Relaxed point defects in Ga7BN8 (Cm)

Each is one defect in a periodic cell, named by the atoms that it adds and removes. Nearby atoms may have rearranged, and its site needn't be the most stable one. Unless it was free, the lattice is the bulk crystal's, which may come from another functional.

Cr in place of one Ga atom (B4CrGa27N32, charge +3), loosely relaxed in r2SCAN:
64
Lattice="-5.0464 6.2154 5.3808 5.0464 6.2154 -5.3808 -5.0805 6.2154 -5.3913" pbc="T T T"
N -1.473 13.643 -8.199
Ga 0.02 10.812 -8.024
N -1.921 10.623 -7.946
B -2.491 9.297 -7.154
N 0.72 9.324 -7.121
Ga -2.443 12.27 -7.107
N -1.963 9.339 -5.551
Ga 0.15 6.224 -5.361
Ga -0.005 9.335 -5.375
Ga -4.909 9.366 -5.397
N -1.783 12.458 -5.367
N -1.777 6.24 -5.35
Ga -4.96 15.551 -5.346
Ga 2.608 7.739 -4.566
Ga -2.511 13.975 -4.458
N -4.345 7.741 -4.376
Ga -2.348 7.775 -4.428
N 0.705 7.809 -4.411
N -4.42 10.91 -4.427
Ga -2.485 10.924 -4.449
N 0.658 10.874 -4.448
N -4.427 13.969 -4.446
N -4.411 17.142 -4.43
Cr -4.869 7.64 -2.706
Ga 0.099 4.673 -2.625
Ga 0.16 7.803 -2.589
Ga -5.021 10.887 -2.625
Ga 0.038 10.934 -2.638
N -1.931 11.041 -2.562
N -1.914 13.821 -2.565
Ga -4.983 13.982 -2.618
N -6.957 14.166 -2.558
N -1.874 4.855 -2.508
N -1.826 7.61 -2.527
N -6.995 10.743 -2.486
N -4.426 9.169 -1.861
N 0.948 3.104 -1.761
N 0.775 6.232 -1.752
N -4.087 6.27 -1.823
Ga -2.438 9.311 -1.764
N -4.127 12.405 -1.77
B -2.493 12.413 -1.782
Ga -2.437 3.111 -1.735
B -2.369 6.221 -1.737
N 0.965 9.429 -1.724
Ga -7.533 12.525 -1.722
B -7.7 9.772 -1.519
N -1.952 6.214 -0.167
N -7.057 9.407 -0.177
N -1.954 12.393 -0.222
Ga -4.919 6.237 0.037
Ga 0 6.229 0
Ga -5.114 9.325 -0.01
N -1.796 9.321 0.002
Ga -0.03 12.391 -0.028
N -1.74 3.098 0.055
N -4.402 7.823 0.916
Ga -2.464 7.804 0.937
N -4.404 10.834 0.914
Ga -2.48 10.827 0.922
Ga -2.467 4.63 0.951
Ga -7.528 10.983 1.006
Ga -4.994 7.792 2.746
N -4.338 6.254 3.632

Cr in place of one Ga atom (B4CrGa27N32, charge +1, atomic moments summing to 1.8 μB), loosely relaxed in r2SCAN:
64
Lattice="-5.0464 6.2154 5.3808 5.0464 6.2154 -5.3808 -5.0805 6.2154 -5.3913" pbc="T T T"
Ga 0.072 10.882 -8.012
N -1.911 10.707 -7.939
N -1.911 14.155 -7.939
B -2.499 9.328 -7.149
N 0.706 9.326 -7.139
Ga -2.465 12.431 -7.129
N -1.979 9.325 -5.563
N -1.668 6.215 -5.373
Cr 0.233 6.216 -5.383
Ga 5.037 6.216 -5.381
Ga -4.903 9.324 -5.378
Ga -0.04 9.343 -5.405
N -1.773 12.431 -5.368
Ga -4.903 15.538 -5.378
N -4.388 7.731 -4.457
Ga -2.453 7.741 -4.452
N 0.647 7.768 -4.464
N -4.389 17.132 -4.457
Ga 2.618 7.81 -4.441
N 0.658 10.838 -4.439
N -4.404 10.911 -4.439
Ga -2.471 10.916 -4.448
Ga -2.472 13.946 -4.447
N -4.404 13.951 -4.439
Ga 0.065 4.67 -2.6
N -1.897 4.833 -2.551
N -1.897 7.599 -2.551
Ga -4.975 7.765 -2.632
Ga 0.065 7.761 -2.601
N -6.966 10.7 -2.555
Ga -5.005 10.85 -2.635
Ga 0.084 10.881 -2.615
Ga -5.006 14.012 -2.635
N -6.966 14.161 -2.556
N -1.892 11.053 -2.545
N -1.894 13.806 -2.543
N 0.945 3.12 -1.783
N -4.113 6.216 -1.775
B -2.481 6.217 -1.756
B -7.545 9.319 -1.768
N -4.341 9.32 -1.758
N 0.946 9.311 -1.783
Ga -7.496 12.431 -1.763
N -4.119 12.431 -1.754
B -2.455 12.432 -1.759
Ga -2.45 3.105 -1.748
N 0.724 6.216 -1.749
Ga -2.45 9.327 -1.747
N -1.955 6.217 -0.176
N -7.024 9.321 -0.182
N -1.973 12.431 -0.171
N -1.756 3.111 0.017
Ga -4.894 6.215 0.006
Ga -0.008 6.215 0.004
Ga -5.086 9.304 -0.024
N -1.754 9.321 0.018
Ga -2.454 4.633 0.929
N -4.39 7.808 0.943
Ga -2.456 7.8 0.929
Ga -2.429 10.836 0.939
Ga -7.5 10.905 0.929
N -4.4 10.88 0.917
Ga -4.962 7.766 2.766
N -4.31 6.215 3.643

Cr in place of one Ga atom (B4CrGa27N32, charge -1, atomic moments summing to 3.3 μB), loosely relaxed in r2SCAN:
64
Lattice="-5.0464 6.2154 5.3808 5.0464 6.2154 -5.3808 -5.0805 6.2154 -5.3913" pbc="T T T"
N -1.905 10.73 -8.005
Ga 0.067 10.876 -8.016
N -1.91 14.153 -7.934
N 0.718 9.318 -7.156
B -2.48 9.35 -7.205
Ga -2.453 12.417 -7.134
N -1.962 9.38 -5.725
Ga -5.048 6.245 -5.379
N -1.785 6.237 -5.357
Ga 0.124 6.214 -5.383
Ga -4.887 9.316 -5.383
Ga -0.038 9.338 -5.421
Ga -5.084 12.419 -5.383
N -1.784 12.405 -5.357
Ga -4.919 15.543 -5.383
Ga -2.471 13.941 -4.457
N -4.403 13.956 -4.456
N -4.401 17.123 -4.452
N -4.353 7.76 -4.434
N 0.614 7.808 -4.433
Ga 2.567 7.8 -4.432
Ga -2.476 10.841 -4.439
N 0.653 10.835 -4.435
N -4.413 10.905 -4.441
Cr -2.362 7.932 -4.341
Ga 0.081 4.663 -2.628
Ga 0.066 7.743 -2.586
Ga -4.959 7.763 -2.625
Ga -4.984 10.87 -2.619
Ga 0.073 10.883 -2.61
N -1.89 13.814 -2.555
Ga -4.987 13.983 -2.637
N -6.955 14.158 -2.601
N -1.888 4.805 -2.533
N -6.961 10.701 -2.534
N -1.89 11.099 -2.522
N -1.882 7.475 -2.413
N 0.946 3.114 -1.799
N -4.115 6.193 -1.756
B -7.539 9.327 -1.75
Ga -2.455 9.292 -1.825
N 0.949 9.317 -1.77
N -4.113 12.437 -1.778
B -2.459 12.442 -1.767
Ga -2.438 3.095 -1.747
B -2.458 6.181 -1.712
N 0.739 6.196 -1.737
N -4.351 9.321 -1.743
Ga -7.509 12.46 -1.729
N -7.022 9.321 -0.169
N -1.942 12.46 -0.167
N -1.951 6.172 -0.12
N -1.756 3.09 0.03
Ga -4.905 6.205 0.014
Ga -5.075 9.324 -0.003
N -1.765 9.323 -0.023
N -4.389 7.795 0.932
Ga -2.452 7.798 0.905
Ga -7.515 10.948 0.94
N -4.385 10.853 0.93
Ga -2.449 10.855 0.885
Ga -2.456 4.606 0.965
Ga -4.962 7.769 2.754
N -4.319 6.222 3.628

Cr in place of one Ga atom (B4CrGa27N32, charge -3, atomic moments summing to 3.3 μB), loosely relaxed in r2SCAN:
64
Lattice="-5.0464 6.2154 5.3808 5.0464 6.2154 -5.3808 -5.0805 6.2154 -5.3913" pbc="T T T"
N -1.921 10.741 -8.059
Ga 0.049 10.858 -8.009
N -1.886 14.152 -7.887
B -2.492 9.354 -7.25
N 0.688 9.317 -7.111
Ga -2.468 12.405 -7.12
N -1.98 9.391 -5.834
Ga -5.048 6.24 -5.38
Ga 0.136 6.231 -5.373
Ga -4.866 9.304 -5.379
Ga -4.925 15.534 -5.402
N -1.765 6.262 -5.346
Ga -0.102 9.282 -5.33
N -1.808 12.366 -5.33
N -4.41 13.955 -4.454
N -4.401 17.108 -4.452
N -4.41 7.736 -4.437
N 0.743 7.766 -4.434
Ga 2.645 7.799 -4.401
Ga -2.445 10.727 -4.354
N 0.664 10.828 -4.424
N -4.41 10.905 -4.439
Ga -2.475 13.925 -4.441
Cr -2.29 8.053 -4.286
N -6.971 14.153 -2.659
Ga 0.069 4.67 -2.636
Ga -4.931 7.759 -2.625
Ga 0.002 7.776 -2.648
Ga -4.965 10.877 -2.612
Ga 0.024 10.869 -2.612
Ga -5.003 13.999 -2.63
N -1.9 4.776 -2.53
N -6.95 10.701 -2.512
N -1.898 11.26 -2.452
N -1.896 13.87 -2.54
N -1.898 7.384 -2.368
Ga -2.4 9.315 -1.992
N 0.926 3.116 -1.823
N 0.725 6.211 -1.754
N 0.966 9.319 -1.766
N -4.124 12.466 -1.772
Ga -2.467 3.107 -1.718
B -2.462 6.146 -1.704
N -4.139 6.168 -1.746
B -7.535 9.321 -1.733
N -4.323 9.326 -1.746
Ga -7.503 12.477 -1.716
B -2.447 12.509 -1.733
N -7.019 9.319 -0.152
N -1.926 12.475 -0.155
N -1.951 6.145 -0.11
N -1.77 9.321 -0.092
N -1.742 3.107 0.04
Ga -4.931 6.173 0.02
Ga 0.001 6.194 -0.001
Ga -5.07 9.318 -0.02
Ga -2.459 7.795 0.842
Ga -2.452 10.853 0.831
N -4.402 7.781 0.917
N -4.389 10.842 0.919
Ga -7.511 10.969 0.943
Ga -2.457 4.601 0.99
Ga -4.968 7.768 2.75
N -4.312 6.221 3.622

Cr in place of one Ga atom (B4CrGa27N32, charge -2, atomic moments summing to 2.7 μB), loosely relaxed in r2SCAN:
64
Lattice="-5.0464 6.2154 5.3808 5.0464 6.2154 -5.3808 -5.0805 6.2154 -5.3913" pbc="T T T"
N -1.913 10.722 -8.041
Ga 0.055 10.867 -8.02
N -1.898 14.146 -7.908
B -2.483 9.332 -7.241
N 0.706 9.322 -7.14
Ga -2.454 12.393 -7.118
N -1.967 9.343 -5.8
Ga 0.116 6.227 -5.375
Ga -5.044 6.258 -5.375
Ga -4.877 9.318 -5.381
Ga -0.067 9.338 -5.395
Ga -5.073 12.41 -5.384
Ga -4.927 15.543 -5.395
N -1.794 6.254 -5.346
N -1.798 12.356 -5.331
N -4.405 13.959 -4.457
N -4.405 17.123 -4.457
N -4.334 7.764 -4.428
N 0.624 7.807 -4.424
Ga 2.569 7.811 -4.397
Ga -2.446 10.729 -4.354
N 0.663 10.837 -4.423
N -4.405 10.905 -4.435
Ga -2.47 13.917 -4.445
Cr -2.341 7.98 -4.313
N -6.965 14.145 -2.654
Ga 0.078 4.662 -2.635
Ga -4.94 7.766 -2.616
Ga 0.032 7.756 -2.586
Ga -4.965 10.879 -2.61
Ga 0.032 10.884 -2.603
Ga -4.997 13.995 -2.638
N -1.892 4.776 -2.534
N -6.951 10.703 -2.516
N -1.892 13.859 -2.542
N -1.894 7.392 -2.409
N -1.895 11.242 -2.449
Ga -2.412 9.314 -1.98
N 0.938 3.112 -1.812
N -4.127 6.174 -1.753
N 0.961 9.32 -1.767
N -4.124 12.468 -1.764
Ga -2.45 3.102 -1.728
B -2.456 6.143 -1.718
N 0.738 6.197 -1.744
B -7.534 9.323 -1.735
N -4.328 9.326 -1.745
Ga -7.508 12.469 -1.729
B -2.45 12.507 -1.734
N -7.017 9.313 -0.159
N -1.944 6.153 -0.124
N -1.77 9.322 -0.092
N -1.938 12.498 -0.131
N -1.753 3.093 0.048
Ga -4.921 6.189 0.017
Ga -5.066 9.323 -0.015
Ga -2.456 7.798 0.845
Ga -2.449 10.852 0.842
N -4.397 7.788 0.921
Ga -7.515 10.946 0.942
N -4.389 10.853 0.921
Ga -2.451 4.609 0.984
Ga -4.966 7.77 2.748
N -4.316 6.229 3.63

Cr in place of one Ga atom (B4CrGa27N32, atomic moments summing to 2.6 μB), loosely relaxed in r2SCAN:
64
Lattice="-5.0464 6.2154 5.3808 5.0464 6.2154 -5.3808 -5.0805 6.2154 -5.3913" pbc="T T T"
N -1.908 10.726 -7.974
Ga 0.065 10.875 -8.009
N -1.902 14.157 -7.943
B -2.491 9.348 -7.187
N 0.714 9.319 -7.148
Ga -2.462 12.432 -7.142
N -1.984 9.347 -5.65
Ga -5.065 6.227 -5.387
N -1.781 6.239 -5.359
Ga 0.155 6.214 -5.381
Ga -4.883 9.318 -5.39
Ga -0.033 9.332 -5.411
N -1.772 12.435 -5.376
Ga -4.905 15.541 -5.376
Ga -2.476 10.915 -4.471
Ga -2.471 13.955 -4.455
N -4.33 7.747 -4.442
Cr -2.381 7.801 -4.408
N 0.63 7.806 -4.438
Ga 2.576 7.802 -4.443
N 0.655 10.837 -4.439
N -4.404 10.904 -4.444
N -4.4 13.954 -4.45
N -4.402 17.125 -4.447
Ga 0.078 4.668 -2.624
Ga -4.96 7.759 -2.625
Ga 0.075 7.755 -2.6
Ga -4.987 10.869 -2.625
Ga 0.081 10.876 -2.617
N -1.895 11.039 -2.557
N -1.895 13.803 -2.554
Ga -4.984 13.986 -2.633
N -6.956 14.168 -2.573
N -1.892 4.823 -2.53
N -1.907 7.527 -2.478
N -6.961 10.711 -2.537
N 0.947 3.116 -1.795
N -4.114 6.2 -1.76
B -7.539 9.333 -1.755
N -4.345 9.32 -1.751
N 0.95 9.32 -1.77
N -4.114 12.428 -1.783
B -2.473 12.429 -1.773
Ga -7.519 12.457 -1.75
Ga -2.442 3.097 -1.742
B -2.475 6.191 -1.717
N 0.729 6.208 -1.742
Ga -2.456 9.31 -1.738
N -7.018 9.334 -0.172
N -1.947 12.442 -0.176
N -1.953 6.188 -0.134
N -1.743 3.091 0.028
Ga -4.891 6.213 0.015
Ga -0.005 6.21 0.006
Ga -5.071 9.324 -0.003
N -1.753 9.318 0.015
N -4.386 7.8 0.938
Ga -2.452 7.796 0.929
N -4.387 10.852 0.933
Ga -2.45 10.851 0.914
Ga -2.453 4.61 0.951
Ga -7.521 10.931 0.951
Ga -4.967 7.769 2.756
N -4.327 6.217 3.627

Cr in place of one Ga atom (B4CrGa27N32, charge +2, atomic moments summing to 1 μB), loosely relaxed in r2SCAN:
64
Lattice="-5.0464 6.2154 5.3808 5.0464 6.2154 -5.3808 -5.0805 6.2154 -5.3913" pbc="T T T"
N -1.534 13.657 -8.207
Ga 0.029 10.825 -8.015
N -1.922 10.62 -7.943
B -2.486 9.302 -7.158
N 0.722 9.32 -7.124
Ga -2.432 12.302 -7.131
N -1.957 9.339 -5.554
N -1.774 6.24 -5.35
Ga 0.155 6.226 -5.359
Ga -4.9 9.346 -5.383
Ga -0.004 9.329 -5.377
N -1.783 12.455 -5.371
Ga -4.959 15.549 -5.347
Ga 2.625 7.749 -4.533
Ga -2.484 10.923 -4.456
Ga -2.506 13.972 -4.461
N -4.349 7.725 -4.415
Ga -2.379 7.776 -4.434
N 0.706 7.811 -4.414
N -4.419 10.913 -4.435
N 0.659 10.869 -4.448
N -4.423 13.967 -4.449
N -4.413 17.133 -4.431
Cr -4.877 7.639 -2.69
Ga 0.102 4.672 -2.618
Ga 0.146 7.799 -2.596
Ga -5.01 10.88 -2.625
Ga 0.037 10.932 -2.638
N -1.928 11.041 -2.565
N -1.911 13.819 -2.566
Ga -4.98 13.981 -2.621
N -6.955 14.161 -2.56
N -1.871 4.852 -2.511
N -1.84 7.61 -2.528
N -6.995 10.744 -2.488
N 0.95 3.103 -1.76
N -4.068 6.243 -1.812
N 0.77 6.236 -1.753
N -4.424 9.217 -1.831
Ga -2.459 9.315 -1.762
N -4.128 12.411 -1.771
B -2.489 12.414 -1.775
Ga -2.434 3.111 -1.735
B -2.394 6.215 -1.732
N 0.964 9.424 -1.727
Ga -7.533 12.521 -1.723
B -7.696 9.765 -1.523
N -1.946 6.214 -0.161
N -7.056 9.408 -0.174
N -1.956 12.398 -0.224
N -1.739 3.104 0.045
Ga -4.915 6.234 0.027
Ga 0.003 6.225 -0.003
Ga -5.102 9.327 -0.018
N -1.795 9.321 0.003
Ga -0.023 12.409 -0.014
Ga -2.464 4.626 0.949
N -4.404 7.818 0.924
Ga -2.466 7.803 0.936
N -4.402 10.838 0.924
Ga -2.474 10.834 0.923
Ga -7.529 10.982 1.005
Ga -4.989 7.788 2.751
N -4.337 6.246 3.631
